Relaxed surfaces of TaNi15Cu4 (P4/mmm)

Miller indices refer to the conventional cell with roughly a = 3.6 Å, c = 17.6 Å. A slab's termination, or an adsorbate's site, needn't be the most stable one. Unless it was free, the lattice is the bulk crystal's, which may come from another functional.

A (115) slab with H added as an adsorbate (16 Cu, 1 H, 60 Ni and 4 Ta atoms, net moment 25.6 μB), relaxed in RPBE with the first 40 atoms held:
81
Lattice="5.1183 0 0 2.5591 21.99 0 0 0 21.2434" pbc="T T F"
Cu 5.118 2.838 6.225
Cu 2.559 7.205 6.233
Cu 5.118 11.571 6.194
Ni 3.838 13.788 6.196
Ni 6.399 13.788 6.196
Ni 5.118 16.057 6.152
Cu 5.118 20.471 6.21
Ni 1.272 0.654 6.318
Ni 3.846 0.654 6.318
Ni 2.559 2.846 6.324
Ni 1.286 5.018 6.333
Ni 3.832 5.018 6.333
Ni 5.118 7.202 6.33
Ni 1.269 9.378 6.323
Ni 3.849 9.378 6.323
Ni 2.559 11.571 6.333
Ta 2.559 16.026 6.289
Ni 3.842 18.268 6.31
Ni 6.395 18.268 6.31
Ni 2.559 20.462 6.312
Ta 5.118 14.571 8.225
Ni 5.118 1.371 8.33
Ni 1.271 3.538 8.337
Ni 3.847 3.538 8.337
Ni 2.559 5.732 8.342
Ni 1.286 7.899 8.341
Ni 3.832 7.899 8.341
Ni 5.118 10.111 8.311
Ni 3.842 12.299 8.327
Ni 6.395 12.299 8.327
Ni 2.559 14.537 8.331
Ni 3.824 16.788 8.332
Ni 6.412 16.788 8.332
Ni 5.118 18.999 8.337
Ni 3.847 21.164 8.322
Ni 6.389 21.164 8.322
Cu 2.559 1.36 8.356
Cu 5.118 5.724 8.371
Cu 2.559 10.078 8.354
Cu 2.559 18.991 8.353
Ni 1.271 2.067 10.408
Ni 3.847 2.067 10.408
Cu 2.559 4.244 10.386
Ni 5.118 4.234 10.412
Ni 1.289 6.432 10.418
Ni 3.829 6.432 10.418
Ni 2.559 8.607 10.436
Cu 5.118 8.604 10.395
Ni 1.265 10.808 10.418
Ni 3.853 10.808 10.418
Ni 5.118 13.068 10.406
Ni 3.835 15.302 10.418
Ni 6.402 15.302 10.418
Ni 2.559 17.489 10.432
Cu 5.118 17.519 10.39
Ni 3.846 19.698 10.404
Ni 6.391 19.698 10.404
Cu 2.559 21.872 10.372
Ni 5.118 21.863 10.403
Ta 2.559 13.031 10.516
Ni 1.287 0.584 12.411
Ni 3.832 0.584 12.411
Ni 2.559 2.753 12.42
Ni 1.273 4.939 12.423
Ni 3.845 4.939 12.423
Ni 5.118 7.1 12.425
Ni 5.118 16.026 12.412
Ni 3.828 18.218 12.42
Ni 6.409 18.218 12.42
Ni 2.559 20.394 12.414
Cu 5.118 2.761 12.52
Cu 2.559 7.111 12.525
Ni 1.293 9.321 12.47
Ni 3.825 9.321 12.47
Ta 5.118 11.582 12.457
Ni 3.84 13.812 12.547
Ni 6.397 13.812 12.547
Cu 2.559 16.028 12.548
Cu 5.118 20.389 12.513
Ni 2.559 11.551 12.578
H 5.118 9.734 13.482

A (115) slab with H added as an adsorbate (16 Cu, 1 H, 60 Ni and 4 Ta atoms, net moment 25.3 μB), relaxed in RPBE with the first 40 atoms held:
81
Lattice="5.1183 0 0 2.5591 21.99 0 0 0 21.2434" pbc="T T F"
Cu 5.118 2.838 6.225
Cu 2.559 7.205 6.233
Cu 5.118 11.571 6.194
Ni 3.838 13.788 6.196
Ni 6.399 13.788 6.196
Ni 5.118 16.057 6.152
Cu 5.118 20.471 6.21
Ni 1.272 0.654 6.318
Ni 3.846 0.654 6.318
Ni 2.559 2.846 6.324
Ni 1.286 5.018 6.333
Ni 3.832 5.018 6.333
Ni 5.118 7.202 6.33
Ni 1.269 9.378 6.323
Ni 3.849 9.378 6.323
Ni 2.559 11.571 6.333
Ta 2.559 16.026 6.289
Ni 3.842 18.268 6.31
Ni 6.395 18.268 6.31
Ni 2.559 20.462 6.312
Ta 5.118 14.571 8.225
Ni 5.118 1.371 8.33
Ni 1.271 3.538 8.337
Ni 3.847 3.538 8.337
Ni 2.559 5.732 8.342
Ni 1.286 7.899 8.341
Ni 3.832 7.899 8.341
Ni 5.118 10.111 8.311
Ni 3.842 12.299 8.327
Ni 6.395 12.299 8.327
Ni 2.559 14.537 8.331
Ni 3.824 16.788 8.332
Ni 6.412 16.788 8.332
Ni 5.118 18.999 8.337
Ni 3.847 21.164 8.322
Ni 6.389 21.164 8.322
Cu 2.559 1.36 8.356
Cu 5.118 5.724 8.371
Cu 2.559 10.078 8.354
Cu 2.559 18.991 8.353
Ni 1.272 2.068 10.406
Ni 3.846 2.068 10.406
Ni 5.118 4.234 10.404
Cu 2.559 4.251 10.401
Ni 1.288 6.432 10.413
Ni 3.83 6.432 10.413
Ni 2.559 8.602 10.406
Cu 5.118 8.601 10.4
Ni 1.265 10.811 10.411
Ni 3.853 10.811 10.411
Ni 5.118 13.065 10.413
Ni 3.834 15.301 10.419
Ni 6.402 15.301 10.419
Ni 2.559 17.487 10.433
Cu 5.118 17.519 10.389
Ni 3.845 19.698 10.404
Ni 6.391 19.698 10.404
Cu 2.559 21.873 10.372
Ni 5.118 21.863 10.402
Ta 2.559 13.03 10.518
Ni 1.288 0.582 12.41
Ni 3.831 0.582 12.41
Ni 2.559 2.753 12.413
Ni 1.285 4.943 12.447
Ni 3.834 4.943 12.447
Ni 1.281 9.341 12.433
Ni 3.837 9.341 12.433
Ni 5.118 16.028 12.412
Ni 3.827 18.217 12.42
Ni 6.409 18.217 12.42
Ni 2.559 20.393 12.415
Cu 5.118 2.755 12.509
Cu 2.559 7.139 12.514
Ni 5.118 7.153 12.455
Ta 5.118 11.578 12.455
Ni 3.839 13.813 12.549
Ni 6.398 13.813 12.549
Cu 5.118 20.388 12.513
Ni 2.559 11.547 12.593
Cu 2.559 16.027 12.55
H 5.118 5.666 13.306

A (115) slab with H added as an adsorbate (16 Cu, 1 H, 60 Ni and 4 Ta atoms, net moment 25.4 μB), relaxed in RPBE with the first 40 atoms held:
81
Lattice="5.1183 0 0 2.5591 21.99 0 0 0 21.2434" pbc="T T F"
Cu 5.118 2.838 6.225
Cu 2.559 7.205 6.233
Cu 5.118 11.571 6.194
Ni 3.838 13.788 6.196
Ni 6.399 13.788 6.196
Ni 5.118 16.057 6.152
Cu 5.118 20.471 6.21
Ni 1.272 0.654 6.318
Ni 3.846 0.654 6.318
Ni 2.559 2.846 6.324
Ni 1.286 5.018 6.333
Ni 3.832 5.018 6.333
Ni 5.118 7.202 6.33
Ni 1.269 9.378 6.323
Ni 3.849 9.378 6.323
Ni 2.559 11.571 6.333
Ta 2.559 16.026 6.289
Ni 3.842 18.268 6.31
Ni 6.395 18.268 6.31
Ni 2.559 20.462 6.312
Ta 5.118 14.571 8.225
Ni 5.118 1.371 8.33
Ni 1.271 3.538 8.337
Ni 3.847 3.538 8.337
Ni 2.559 5.732 8.342
Ni 1.286 7.899 8.341
Ni 3.832 7.899 8.341
Ni 5.118 10.111 8.311
Ni 3.842 12.299 8.327
Ni 6.395 12.299 8.327
Ni 2.559 14.537 8.331
Ni 3.824 16.788 8.332
Ni 6.412 16.788 8.332
Ni 5.118 18.999 8.337
Ni 3.847 21.164 8.322
Ni 6.389 21.164 8.322
Cu 2.559 1.36 8.356
Cu 5.118 5.724 8.371
Cu 2.559 10.078 8.354
Cu 2.559 18.991 8.353
Ni 1.271 2.07 10.408
Ni 3.847 2.07 10.408
Cu 2.559 4.248 10.388
Ni 5.118 4.238 10.414
Ni 1.289 6.434 10.423
Ni 3.83 6.434 10.423
Ni 2.559 8.6 10.407
Cu 5.118 8.607 10.392
Ni 1.265 10.811 10.41
Ni 3.853 10.811 10.41
Ni 5.118 13.064 10.414
Ni 3.836 15.299 10.417
Ni 6.401 15.299 10.417
Ni 2.559 17.493 10.44
Cu 5.118 17.517 10.395
Ni 3.844 19.697 10.402
Ni 6.392 19.697 10.402
Cu 2.559 21.876 10.371
Ni 5.118 21.865 10.402
Ta 2.559 13.033 10.516
Ni 1.285 0.596 12.41
Ni 3.833 0.596 12.41
Ni 2.559 2.765 12.421
Ni 1.272 4.956 12.426
Ni 3.846 4.956 12.426
Ni 5.118 7.136 12.431
Ni 1.283 9.331 12.434
Ni 3.836 9.331 12.434
Ni 5.118 16.025 12.443
Ni 2.559 20.397 12.402
Cu 5.118 2.774 12.519
Cu 2.559 7.128 12.533
Ta 5.118 11.572 12.455
Ni 3.843 13.806 12.544
Ni 6.394 13.806 12.544
Cu 2.559 16.016 12.54
Ni 3.825 18.231 12.458
Ni 6.412 18.231 12.458
Cu 5.118 20.411 12.509
Ni 2.559 11.537 12.589
H 5.118 17.501 13.316

A (115) slab with OH added as an adsorbate (16 Cu, 1 H, 60 Ni, 1 O and 4 Ta atoms, net moment 26 μB), relaxed in RPBE with the first 40 atoms held:
82
Lattice="5.1183 0 0 2.5591 21.99 0 0 0 21.2434" pbc="T T F"
Cu 5.118 2.838 6.225
Cu 2.559 7.205 6.233
Cu 5.118 11.571 6.194
Ni 3.838 13.788 6.196
Ni 6.399 13.788 6.196
Ni 5.118 16.057 6.152
Cu 5.118 20.471 6.21
Ni 1.272 0.654 6.318
Ni 3.846 0.654 6.318
Ni 2.559 2.846 6.324
Ni 1.286 5.018 6.333
Ni 3.832 5.018 6.333
Ni 5.118 7.202 6.33
Ni 1.269 9.378 6.323
Ni 3.849 9.378 6.323
Ni 2.559 11.571 6.333
Ta 2.559 16.026 6.289
Ni 3.842 18.268 6.31
Ni 6.395 18.268 6.31
Ni 2.559 20.462 6.312
Ta 5.118 14.571 8.225
Ni 5.118 1.371 8.33
Ni 1.271 3.538 8.337
Ni 3.847 3.538 8.337
Ni 2.559 5.732 8.342
Ni 1.286 7.899 8.341
Ni 3.832 7.899 8.341
Ni 5.118 10.111 8.311
Ni 3.842 12.299 8.327
Ni 6.395 12.299 8.327
Ni 2.559 14.537 8.331
Ni 3.824 16.788 8.332
Ni 6.412 16.788 8.332
Ni 5.118 18.999 8.337
Ni 3.847 21.164 8.322
Ni 6.389 21.164 8.322
Cu 2.559 1.36 8.356
Cu 5.118 5.724 8.371
Cu 2.559 10.078 8.354
Cu 2.559 18.991 8.353
Ni 1.27 2.07 10.408
Ni 3.847 2.07 10.408
Cu 2.559 4.247 10.387
Ni 5.118 4.239 10.415
Ni 1.291 6.434 10.417
Ni 3.827 6.434 10.417
Ni 2.559 8.611 10.396
Cu 5.118 8.603 10.371
Ni 3.879 10.819 10.438
Ni 6.365 10.814 10.423
Ni 5.118 13.043 10.432
Ni 3.836 15.306 10.413
Ni 6.398 15.306 10.413
Ni 2.558 17.49 10.43
Cu 5.118 17.522 10.389
Ni 3.845 19.7 10.405
Ni 6.391 19.7 10.405
Cu 2.559 21.874 10.373
Ni 5.118 21.866 10.403
Ta 2.558 13.032 10.46
Ni 1.286 0.593 12.41
Ni 3.831 0.593 12.41
Ni 2.558 2.765 12.42
Ni 1.273 4.961 12.423
Ni 3.843 4.96 12.423
Ni 5.116 7.137 12.417
Ni 1.271 9.332 12.395
Ni 3.842 9.333 12.396
Ni 5.115 16.029 12.411
Ni 3.824 18.219 12.418
Ni 6.409 18.219 12.418
Ni 2.558 20.399 12.414
Cu 5.118 2.775 12.519
Cu 2.558 7.14 12.524
Ni 2.548 11.542 12.48
Ni 3.834 13.814 12.498
Ni 6.39 13.808 12.498
Cu 2.556 16.021 12.542
Cu 5.117 20.393 12.513
Ta 5.108 11.578 12.864
O 5.079 11.494 14.771
H 4.389 11.258 15.408

A (115) slab (16 Cu, 60 Ni and 4 Ta atoms, net moment 25.8 μB), relaxed in RPBE with the first 40 atoms held:
80
Lattice="5.1183 0 0 2.5591 21.99 0 0 0 21.2434" pbc="T T F"
Cu 5.118 2.838 6.225
Cu 2.559 7.205 6.233
Cu 5.118 11.571 6.194
Ni 3.838 13.788 6.196
Ni 6.399 13.788 6.196
Ni 5.118 16.057 6.152
Cu 5.118 20.471 6.21
Ni 1.272 0.654 6.318
Ni 3.846 0.654 6.318
Ni 2.559 2.846 6.324
Ni 1.286 5.018 6.333
Ni 3.832 5.018 6.333
Ni 5.118 7.202 6.33
Ni 1.269 9.378 6.323
Ni 3.849 9.378 6.323
Ni 2.559 11.571 6.333
Ta 2.559 16.026 6.289
Ni 3.842 18.268 6.31
Ni 6.395 18.268 6.31
Ni 2.559 20.462 6.312
Ta 5.118 14.571 8.225
Ni 5.118 1.371 8.33
Ni 1.271 3.538 8.337
Ni 3.847 3.538 8.337
Ni 2.559 5.732 8.342
Ni 1.286 7.899 8.341
Ni 3.832 7.899 8.341
Ni 5.118 10.111 8.311
Ni 3.842 12.299 8.327
Ni 6.395 12.299 8.327
Ni 2.559 14.537 8.331
Ni 3.824 16.788 8.332
Ni 6.412 16.788 8.332
Ni 5.118 18.999 8.337
Ni 3.847 21.164 8.322
Ni 6.389 21.164 8.322
Cu 2.559 1.36 8.356
Cu 5.118 5.724 8.371
Cu 2.559 10.078 8.354
Cu 2.559 18.991 8.353
Ni 1.271 2.069 10.408
Ni 3.848 2.069 10.408
Cu 2.559 4.246 10.388
Ni 5.118 4.236 10.414
Ni 1.289 6.433 10.423
Ni 3.83 6.433 10.423
Ni 2.559 8.598 10.408
Cu 5.118 8.606 10.391
Ni 1.265 10.81 10.411
Ni 3.854 10.81 10.411
Ni 5.119 13.063 10.413
Ni 3.835 15.3 10.418
Ni 6.402 15.3 10.419
Ni 2.559 17.488 10.433
Cu 5.118 17.518 10.389
Ni 3.846 19.698 10.404
Ni 6.391 19.699 10.404
Cu 2.559 21.873 10.372
Ni 5.118 21.865 10.403
Ta 2.559 13.028 10.518
Ni 1.287 0.59 12.41
Ni 3.832 0.59 12.41
Ni 2.559 2.762 12.42
Ni 1.272 4.953 12.425
Ni 3.846 4.953 12.425
Ni 5.119 7.135 12.431
Ni 1.283 9.331 12.435
Ni 3.836 9.331 12.435
Ni 5.119 16.027 12.412
Ni 3.828 18.219 12.42
Ni 6.409 18.219 12.42
Ni 2.559 20.396 12.414
Cu 5.119 2.77 12.519
Cu 2.559 7.127 12.533
Ta 5.119 11.574 12.456
Ni 3.839 13.809 12.548
Ni 6.398 13.809 12.548
Cu 2.559 16.026 12.55
Cu 5.119 20.392 12.513
Ni 2.559 11.539 12.59

A (115) slab with Cl added as an adsorbate (1 Cl, 16 Cu, 60 Ni and 4 Ta atoms, net moment 30.2 μB), relaxed in r2SCAN with the first 40 atoms held:
81
Lattice="5.0138 0 0 2.5069 21.4849 0 0 0 21.1222" pbc="T T F"
Cu 5.014 2.737 6.249
Cu 5.014 11.258 6.206
Ni 3.765 13.415 6.2
Ni 6.263 13.415 6.2
Ni 5.014 15.659 6.161
Cu 5.014 19.975 6.231
Ni 1.244 0.606 6.319
Ni 3.769 0.606 6.319
Ni 2.507 2.747 6.326
Ni 1.262 4.865 6.334
Ni 3.751 4.865 6.334
Cu 2.507 7.001 6.253
Ni 5.014 6.992 6.333
Ni 1.24 9.123 6.319
Ni 3.774 9.123 6.319
Ni 2.507 11.256 6.335
Ta 2.507 15.615 6.266
Ni 3.768 17.831 6.323
Ni 6.26 17.831 6.323
Ni 2.507 19.958 6.319
Ta 5.014 14.2 8.191
Cu 2.507 1.293 8.314
Ni 5.014 1.298 8.291
Ni 1.245 3.416 8.301
Ni 3.769 3.416 8.301
Ni 2.507 5.548 8.302
Cu 5.014 5.546 8.331
Ni 1.262 7.666 8.303
Ni 3.752 7.666 8.303
Cu 2.507 9.792 8.315
Ni 5.014 9.82 8.264
Ni 3.766 11.954 8.283
Ni 6.261 11.954 8.283
Ni 2.507 14.16 8.284
Ni 3.745 16.378 8.298
Ni 6.283 16.378 8.298
Cu 2.507 18.525 8.321
Ni 5.014 18.53 8.301
Ni 3.771 20.642 8.286
Ni 6.256 20.642 8.286
Ni 1.244 1.972 10.322
Ni 3.769 1.972 10.322
Cu 2.507 4.091 10.306
Ni 5.014 4.091 10.33
Ni 1.267 6.229 10.326
Ni 3.747 6.229 10.326
Cu 5.014 8.346 10.304
Ni 5.014 12.726 10.322
Ni 3.755 14.932 10.338
Ni 6.273 14.932 10.338
Cu 5.014 17.088 10.307
Ni 3.768 19.211 10.321
Ni 6.259 19.211 10.321
Cu 2.507 21.329 10.293
Ni 5.014 21.327 10.321
Ni 2.507 8.362 10.373
Ni 1.227 10.497 10.351
Ni 3.786 10.497 10.351
Ta 2.507 12.685 10.405
Ni 2.507 17.062 10.357
Ni 1.263 0.51 12.293
Ni 3.75 0.51 12.293
Ni 2.507 2.62 12.301
Ni 1.245 4.743 12.305
Ni 3.769 4.743 12.305
Ni 5.014 6.843 12.278
Ni 1.285 9 12.329
Ni 3.729 9 12.329
Ni 5.014 15.627 12.29
Ni 3.747 17.754 12.305
Ni 6.281 17.754 12.305
Ni 2.507 19.877 12.294
Cu 5.014 2.628 12.377
Cu 2.507 6.842 12.383
Ni 2.507 11.253 12.388
Ta 5.014 11.301 12.425
Ni 3.757 13.475 12.408
Ni 6.27 13.475 12.408
Cu 2.507 15.626 12.414
Cu 5.014 19.869 12.373
Cl 5.014 9.631 14.22

A (115) slab with Cl added as an adsorbate (1 Cl, 16 Cu, 60 Ni and 4 Ta atoms, net moment 30.5 μB), relaxed in r2SCAN with the first 40 atoms held:
81
Lattice="5.0138 0 0 2.5069 21.4849 0 0 0 21.1222" pbc="T T F"
Cu 5.014 2.737 6.249
Cu 5.014 11.258 6.206
Ni 3.765 13.415 6.2
Ni 6.263 13.415 6.2
Ni 5.014 15.659 6.161
Cu 5.014 19.975 6.231
Ni 1.244 0.606 6.319
Ni 3.769 0.606 6.319
Ni 2.507 2.747 6.326
Ni 1.262 4.865 6.334
Ni 3.751 4.865 6.334
Cu 2.507 7.001 6.253
Ni 5.014 6.992 6.333
Ni 1.24 9.123 6.319
Ni 3.774 9.123 6.319
Ni 2.507 11.256 6.335
Ta 2.507 15.615 6.266
Ni 3.768 17.831 6.323
Ni 6.26 17.831 6.323
Ni 2.507 19.958 6.319
Ta 5.014 14.2 8.191
Cu 2.507 1.293 8.314
Ni 5.014 1.298 8.291
Ni 1.245 3.416 8.301
Ni 3.769 3.416 8.301
Ni 2.507 5.548 8.302
Cu 5.014 5.546 8.331
Ni 1.262 7.666 8.303
Ni 3.752 7.666 8.303
Cu 2.507 9.792 8.315
Ni 5.014 9.82 8.264
Ni 3.766 11.954 8.283
Ni 6.261 11.954 8.283
Ni 2.507 14.16 8.284
Ni 3.745 16.378 8.298
Ni 6.283 16.378 8.298
Cu 2.507 18.525 8.321
Ni 5.014 18.53 8.301
Ni 3.771 20.642 8.286
Ni 6.256 20.642 8.286
Ni 1.245 1.98 10.323
Ni 3.769 1.98 10.323
Cu 2.507 4.101 10.31
Ni 5.014 4.098 10.333
Ni 1.267 6.237 10.333
Ni 3.747 6.237 10.333
Ni 2.507 8.359 10.314
Cu 5.014 8.35 10.288
Ni 3.794 10.505 10.341
Ni 6.233 10.505 10.341
Ni 3.757 14.93 10.336
Ni 6.271 14.93 10.336
Cu 5.014 17.09 10.307
Ni 3.768 19.214 10.322
Ni 6.26 19.214 10.322
Cu 2.507 21.335 10.294
Ni 5.014 21.332 10.322
Ta 2.507 12.683 10.386
Ni 5.014 12.703 10.354
Ni 2.507 17.063 10.355
Ni 1.263 0.53 12.292
Ni 3.75 0.53 12.292
Ni 2.507 2.649 12.302
Ni 1.245 4.789 12.305
Ni 3.769 4.789 12.305
Ni 5.014 6.916 12.296
Ni 1.257 9.048 12.271
Ni 3.757 9.048 12.271
Ni 5.014 15.631 12.29
Ni 3.745 17.759 12.303
Ni 6.282 17.759 12.303
Ni 2.507 19.89 12.294
Cu 5.014 2.658 12.376
Cu 2.507 6.91 12.385
Ni 2.507 11.227 12.372
Ni 3.759 13.474 12.383
Ni 6.269 13.474 12.383
Cu 2.507 15.622 12.409
Cu 5.014 19.88 12.373
Ta 5.014 11.282 12.644
Cl 5.014 11.066 14.928

A (115) slab with O added as an adsorbate (16 Cu, 60 Ni, 1 O and 4 Ta atoms, net moment 30.8 μB), relaxed in r2SCAN with the first 40 atoms held:
81
Lattice="5.0138 0 0 2.5069 21.4849 0 0 0 21.1222" pbc="T T F"
Cu 5.014 2.737 6.249
Cu 5.014 11.258 6.206
Ni 3.765 13.415 6.2
Ni 6.263 13.415 6.2
Ni 5.014 15.659 6.161
Cu 5.014 19.975 6.231
Ni 1.244 0.606 6.319
Ni 3.769 0.606 6.319
Ni 2.507 2.747 6.326
Ni 1.262 4.865 6.334
Ni 3.751 4.865 6.334
Cu 2.507 7.001 6.253
Ni 5.014 6.992 6.333
Ni 1.24 9.123 6.319
Ni 3.774 9.123 6.319
Ni 2.507 11.256 6.335
Ta 2.507 15.615 6.266
Ni 3.768 17.831 6.323
Ni 6.26 17.831 6.323
Ni 2.507 19.958 6.319
Ta 5.014 14.2 8.191
Cu 2.507 1.293 8.314
Ni 5.014 1.298 8.291
Ni 1.245 3.416 8.301
Ni 3.769 3.416 8.301
Ni 2.507 5.548 8.302
Cu 5.014 5.546 8.331
Ni 1.262 7.666 8.303
Ni 3.752 7.666 8.303
Cu 2.507 9.792 8.315
Ni 5.014 9.82 8.264
Ni 3.766 11.954 8.283
Ni 6.261 11.954 8.283
Ni 2.507 14.16 8.284
Ni 3.745 16.378 8.298
Ni 6.283 16.378 8.298
Cu 2.507 18.525 8.321
Ni 5.014 18.53 8.301
Ni 3.771 20.642 8.286
Ni 6.256 20.642 8.286
Ni 1.244 1.971 10.322
Ni 3.77 1.971 10.322
Cu 2.507 4.089 10.306
Ni 5.014 4.09 10.334
Ni 1.266 6.225 10.323
Ni 3.748 6.225 10.323
Cu 5.014 8.345 10.324
Ni 1.231 10.492 10.346
Ni 3.783 10.492 10.346
Ni 5.014 12.747 10.312
Ni 3.753 14.94 10.339
Ni 6.274 14.94 10.339
Cu 5.014 17.093 10.307
Ni 3.769 19.215 10.32
Ni 6.259 19.215 10.32
Cu 2.507 21.33 10.293
Ni 5.014 21.329 10.322
Ni 2.507 8.353 10.356
Ta 2.507 12.693 10.407
Ni 2.507 17.068 10.356
Ni 1.262 0.509 12.294
Ni 3.752 0.509 12.294
Ni 2.507 2.616 12.301
Ni 1.25 4.736 12.307
Ni 3.764 4.736 12.307
Ni 5.014 6.813 12.286
Ni 5.014 15.637 12.293
Ni 3.747 17.761 12.305
Ni 6.28 17.761 12.305
Ni 2.507 19.881 12.294
Cu 5.014 2.625 12.378
Cu 2.507 6.835 12.363
Ni 1.31 8.978 12.376
Ni 3.704 8.978 12.376
Ni 2.507 11.281 12.377
Ta 5.014 11.281 12.449
Ni 3.757 13.498 12.412
Ni 6.271 13.498 12.412
Cu 2.507 15.64 12.414
Cu 5.014 19.872 12.374
O 5.014 9.769 13.582

A (115) slab with O added as an adsorbate (16 Cu, 60 Ni, 1 O and 4 Ta atoms, net moment 30.6 μB), relaxed in r2SCAN with the first 40 atoms held:
81
Lattice="5.0138 0 0 2.5069 21.4849 0 0 0 21.1222" pbc="T T F"
Cu 5.014 2.737 6.249
Cu 5.014 11.258 6.206
Ni 3.765 13.415 6.2
Ni 6.263 13.415 6.2
Ni 5.014 15.659 6.161
Cu 5.014 19.975 6.231
Ni 1.244 0.606 6.319
Ni 3.769 0.606 6.319
Ni 2.507 2.747 6.326
Ni 1.262 4.865 6.334
Ni 3.751 4.865 6.334
Cu 2.507 7.001 6.253
Ni 5.014 6.992 6.333
Ni 1.24 9.123 6.319
Ni 3.774 9.123 6.319
Ni 2.507 11.256 6.335
Ta 2.507 15.615 6.266
Ni 3.768 17.831 6.323
Ni 6.26 17.831 6.323
Ni 2.507 19.958 6.319
Ta 5.014 14.2 8.191
Cu 2.507 1.293 8.314
Ni 5.014 1.298 8.291
Ni 1.245 3.416 8.301
Ni 3.769 3.416 8.301
Ni 2.507 5.548 8.302
Cu 5.014 5.546 8.331
Ni 1.262 7.666 8.303
Ni 3.752 7.666 8.303
Cu 2.507 9.792 8.315
Ni 5.014 9.82 8.264
Ni 3.766 11.954 8.283
Ni 6.261 11.954 8.283
Ni 2.507 14.16 8.284
Ni 3.745 16.378 8.298
Ni 6.283 16.378 8.298
Cu 2.507 18.525 8.321
Ni 5.014 18.53 8.301
Ni 3.771 20.642 8.286
Ni 6.256 20.642 8.286
Ni 1.248 1.976 10.323
Ni 3.773 1.977 10.322
Cu 2.513 4.093 10.308
Ni 5.021 4.093 10.331
Ni 1.276 6.226 10.326
Ni 3.757 6.228 10.328
Ni 2.505 8.345 10.333
Cu 5.037 8.343 10.299
Ni 3.778 10.497 10.342
Ni 6.237 10.497 10.34
Ni 5.019 12.739 10.314
Ni 3.749 14.933 10.335
Ni 6.274 14.936 10.333
Cu 5.012 17.095 10.304
Ni 3.768 19.219 10.319
Ni 6.259 19.219 10.32
Cu 2.508 21.335 10.293
Ni 5.015 21.333 10.321
Ta 2.514 12.666 10.439
Ni 2.506 17.069 10.354
Ni 1.263 0.523 12.293
Ni 3.752 0.524 12.293
Ni 2.51 2.632 12.303
Ni 1.252 4.75 12.306
Ni 3.78 4.762 12.304
Ni 5.027 6.867 12.289
Ni 3.774 8.968 12.252
Ni 5.007 15.659 12.286
Ni 3.745 17.777 12.303
Ni 6.278 17.776 12.301
Ni 2.507 19.894 12.293
Cu 5.016 2.639 12.377
Cu 2.518 6.852 12.377
Ni 1.284 8.974 12.393
Ta 5.007 11.321 12.439
Ni 3.747 13.515 12.409
Ni 6.257 13.542 12.379
Cu 2.503 15.658 12.412
Cu 5.013 19.885 12.373
Ni 2.579 11.174 12.512
O 6.143 10.415 13.642

A (115) slab with O2H added as an adsorbate (16 Cu, 1 H, 60 Ni, 2 O and 4 Ta atoms, net moment 30.6 μB), relaxed in r2SCAN with the first 40 atoms held:
83
Lattice="5.0138 0 0 2.5069 21.4849 0 0 0 21.1222" pbc="T T F"
Cu 5.014 2.737 6.249
Cu 5.014 11.258 6.206
Ni 3.765 13.415 6.2
Ni 6.263 13.415 6.2
Ni 5.014 15.659 6.161
Cu 5.014 19.975 6.231
Ni 1.244 0.606 6.319
Ni 3.769 0.606 6.319
Ni 2.507 2.747 6.326
Ni 1.262 4.865 6.334
Ni 3.751 4.865 6.334
Cu 2.507 7.001 6.253
Ni 5.014 6.992 6.333
Ni 1.24 9.123 6.319
Ni 3.774 9.123 6.319
Ni 2.507 11.256 6.335
Ta 2.507 15.615 6.266
Ni 3.768 17.831 6.323
Ni 6.26 17.831 6.323
Ni 2.507 19.958 6.319
Ta 5.014 14.2 8.191
Cu 2.507 1.293 8.314
Ni 5.014 1.298 8.291
Ni 1.245 3.416 8.301
Ni 3.769 3.416 8.301
Ni 2.507 5.548 8.302
Cu 5.014 5.546 8.331
Ni 1.262 7.666 8.303
Ni 3.752 7.666 8.303
Cu 2.507 9.792 8.315
Ni 5.014 9.82 8.264
Ni 3.766 11.954 8.283
Ni 6.261 11.954 8.283
Ni 2.507 14.16 8.284
Ni 3.745 16.378 8.298
Ni 6.283 16.378 8.298
Cu 2.507 18.525 8.321
Ni 5.014 18.53 8.301
Ni 3.771 20.642 8.286
Ni 6.256 20.642 8.286
Ni 1.245 1.978 10.323
Ni 3.769 1.978 10.323
Cu 2.507 4.1 10.31
Ni 5.014 4.097 10.333
Ni 1.268 6.236 10.333
Ni 3.747 6.235 10.333
Cu 5.014 8.349 10.287
Ni 2.508 8.36 10.311
Ni 6.229 10.506 10.349
Ni 5.014 12.707 10.349
Ni 3.757 14.933 10.334
Ni 6.271 14.932 10.335
Cu 5.014 17.09 10.307
Ni 3.768 19.214 10.322
Ni 6.26 19.214 10.322
Cu 2.507 21.333 10.294
Ni 5.014 21.331 10.322
Ni 3.8 10.507 10.352
Ta 2.506 12.684 10.381
Ni 2.507 17.062 10.356
Ni 1.263 0.527 12.293
Ni 3.75 0.527 12.293
Ni 2.507 2.645 12.302
Ni 1.245 4.785 12.305
Ni 3.769 4.785 12.305
Ni 5.014 6.911 12.296
Ni 1.262 9.034 12.265
Ni 3.752 9.035 12.267
Ni 5.014 15.624 12.288
Ni 3.746 17.755 12.304
Ni 6.282 17.755 12.303
Ni 2.507 19.886 12.294
Cu 5.014 2.654 12.376
Cu 2.508 6.901 12.385
Ni 2.504 11.23 12.357
Ni 3.753 13.47 12.369
Ni 6.275 13.468 12.378
Cu 2.507 15.619 12.412
Cu 5.014 19.876 12.373
Ta 5.015 11.252 12.722
O 4.997 10.538 14.548
O 4.916 11.999 14.866
H 3.974 12.099 15.093
